Relaxed surfaces of YTlTe4 (P4/nmm)

Miller indices refer to the conventional cell with roughly a = 4.4 Å, c = 20.2 Å. A slab's termination, or an adsorbate's site, needn't be the most stable one. Unless it was free, the lattice is the bulk crystal's, which may come from another functional.

A (001) slab (16 Te, 4 Tl and 4 Y atoms), relaxed in r2SCAN+rVV10 with the first 14 atoms held:
24
Lattice="4.4181 0 0 0 8.8363 0 0 0 35.3908" pbc="T T F"
Tl 3.314 1.105 13.045
Tl 3.314 5.523 13.045
Te 1.105 1.105 15.918
Te 3.314 3.314 15.918
Te 1.105 5.523 15.918
Te 3.314 7.732 15.918
Y 1.105 3.314 18.374
Y 1.105 7.732 18.374
Te 3.314 1.105 19.258
Te 3.314 5.523 19.258
Te 1.105 3.314 21.529
Te 1.105 7.732 21.529
Y 3.314 1.105 22.412
Y 3.314 5.523 22.412
Tl 1.105 3.314 8.01
Te 3.314 7.732 10.336
Te 1.105 1.036 10.389
Te 3.314 3.314 10.437
Te 1.105 5.591 10.389
Te 3.314 7.732 24.81
Te 1.105 1.208 24.867
Te 3.314 3.314 24.927
Te 1.105 5.419 24.867
Tl 1.105 7.732 27.205

A (001) slab (8 Te, 2 Tl and 2 Y atoms), relaxed in r2SCAN+rVV10 with the first 5 atoms held:
12
Lattice="4.4181 0 0 0 4.4181 0 0 0 32.5186" pbc="T T F"
Te 1.105 1.105 13.261
Y 3.314 3.314 14.145
Te 3.314 1.105 16.601
Te 1.105 3.314 16.601
Tl 1.105 1.105 19.473
Te 3.314 1.105 7.626
Te 1.105 3.314 7.626
Y 1.105 1.105 10.08
Te 3.314 3.314 11.007
Te 3.314 1.105 22.21
Te 1.105 3.314 22.21
Tl 3.314 3.314 24.594

A (113) slab (32 Te, 8 Tl and 8 Y atoms), relaxed in r2SCAN+rVV10:
48
Lattice="6.2482 0 0 3.1241 22.1694 0 0 0 25.501" pbc="T T F"
Te 4.681 11.739 7.841
Te 7.816 11.739 7.841
Tl 6.248 8.146 8.129
Y 6.248 14.425 8.14
Te 3.124 15.296 8.054
Te 1.562 5.181 8.385
Te 4.687 5.181 8.385
Tl 6.248 2.162 8.79
Te 4.498 20.782 8.956
Te 7.998 20.782 8.956
Te 6.248 17.302 9.169
Y 3.124 17.969 9.669
Y 3.124 13.072 10.399
Tl 3.124 6.743 10.842
Te 1.55 10.117 10.785
Te 4.698 10.117 10.785
Te 6.248 13.835 11.002
Tl 3.124 0.601 11.372
Te 1.556 3.743 11.418
Te 4.692 3.743 11.418
Te 3.124 15.903 11.943
Te 4.675 19.615 12.074
Te 7.821 19.615 12.074
Y 6.248 16.749 12.199
Y 6.248 11.741 13.302
Te 1.573 8.875 13.427
Te 4.675 8.875 13.427
Te 3.124 12.587 13.558
Te 1.568 2.577 14.083
Te 4.68 2.577 14.083
Tl 6.248 5.719 14.129
Te 6.248 14.655 14.498
Te 4.698 18.373 14.716
Te 7.798 18.373 14.716
Tl 3.124 21.747 14.659
Y 3.124 15.417 15.102
Y 3.124 10.521 15.832
Te 6.248 11.188 16.332
Te 1.75 7.708 16.545
Te 4.498 7.708 16.545
Tl 3.124 4.159 16.711
Te 1.563 1.139 17.116
Te 4.686 1.139 17.116
Te 3.124 13.193 17.447
Y 6.248 14.064 17.361
Tl 6.248 20.344 17.372
Te 4.681 16.751 17.66
Te 7.816 16.751 17.66

A (114) slab (32 Te, 8 Tl and 8 Y atoms), relaxed in r2SCAN+rVV10 with the first 13 atoms held:
48
Lattice="6.2482 0 0 0 23.6601 0 0 0 25.7498" pbc="T T F"
Te 0 15.271 11.128
Te 3.124 17.199 12.327
Y 0 17.95 12.794
Te 1.562 20.86 12.765
Te 4.686 20.86 12.765
Tl 0 0.464 12.956
Te 1.562 3.58 13.054
Te 4.686 3.58 13.054
Tl 0 6.696 13.152
Te 1.562 9.96 13.343
Te 4.686 9.96 13.343
Y 0 12.87 13.314
Te 3.124 13.621 13.781
Tl 0 4.33 7.515
Te 1.567 7.137 7.737
Te 4.681 7.137 7.737
Tl 0 10.311 7.84
Te 1.587 13.514 7.804
Te 4.662 13.514 7.804
Y 0 16.138 8.348
Te 3.124 16.992 8.39
Te 0 18.848 9.759
Te 1.753 22.359 9.753
Te 4.495 22.359 9.753
Y 3.124 19.461 10.256
Tl 3.124 1.82 10.474
Te 1.566 5.069 10.494
Te 4.682 5.069 10.494
Tl 3.124 8.173 10.472
Y 3.124 14.511 10.527
Te 1.56 11.511 10.78
Te 4.688 11.511 10.78
Te 0 15.628 14.765
Te 1.544 19.355 15.329
Te 4.704 19.355 15.329
Y 3.124 16.365 15.409
Tl 3.124 22.67 15.606
Te 1.545 1.888 15.715
Te 4.704 1.888 15.715
Tl 3.124 5.165 15.707
Y 3.124 11.4 15.836
Te 1.596 8.468 16.049
Te 4.652 8.468 16.049
Te 0 12.061 16.34
Te 3.124 13.966 17.649
Y 0 14.835 17.58
Te 1.561 17.529 18.004
Te 4.687 17.529 18.004

A (111) slab (32 Te, 8 Tl and 8 Y atoms), relaxed in r2SCAN+rVV10:
48
Lattice="6.2482 0 0 3.1241 20.3323 0 0 0 26.819" pbc="T T F"
Tl 6.248 12.303 7.62
Te 1.747 3.682 7.918
Te 4.502 3.682 7.918
Te 6.248 18.447 8.628
Te 1.573 9.64 8.743
Te 4.675 9.64 8.743
Y 3.124 17.656 8.943
Te 6.248 0.37 9.025
Y 3.124 1.158 9.328
Te 4.689 14.992 9.33
Te 7.807 14.992 9.33
Tl 6.248 6.684 9.55
Tl 3.124 11.955 10.694
Te 1.571 3.488 11.025
Te 4.677 3.488 11.025
Y 6.248 17.017 11.535
Te 1.56 8.938 11.939
Te 4.688 8.938 11.939
Te 3.124 17.942 11.859
Y 6.248 0.767 12.077
Te 6.248 20.195 12.119
Te 4.667 14.422 12.875
Te 7.83 14.422 12.875
Tl 3.124 6.097 13.058
Tl 6.248 11.355 13.76
Te 1.542 3.03 13.944
Te 4.706 3.03 13.944
Y 3.124 16.685 14.742
Te 6.248 17.589 14.7
Te 1.564 8.514 14.88
Te 4.685 8.514 14.88
Te 3.124 19.843 14.96
Y 3.124 0.435 15.284
Te 4.695 13.964 15.794
Te 7.802 13.964 15.794
Tl 6.248 5.498 16.125
Tl 3.124 10.768 17.269
Te 1.565 2.46 17.489
Te 4.683 2.46 17.489
Y 6.248 16.294 17.491
Te 3.124 17.082 17.794
Y 3.124 20.128 17.876
Te 1.551 7.813 18.076
Te 4.697 7.813 18.076
Te 6.248 19.338 18.191
Te 4.871 13.77 18.901
Te 7.626 13.77 18.901
Tl 3.124 5.149 19.199
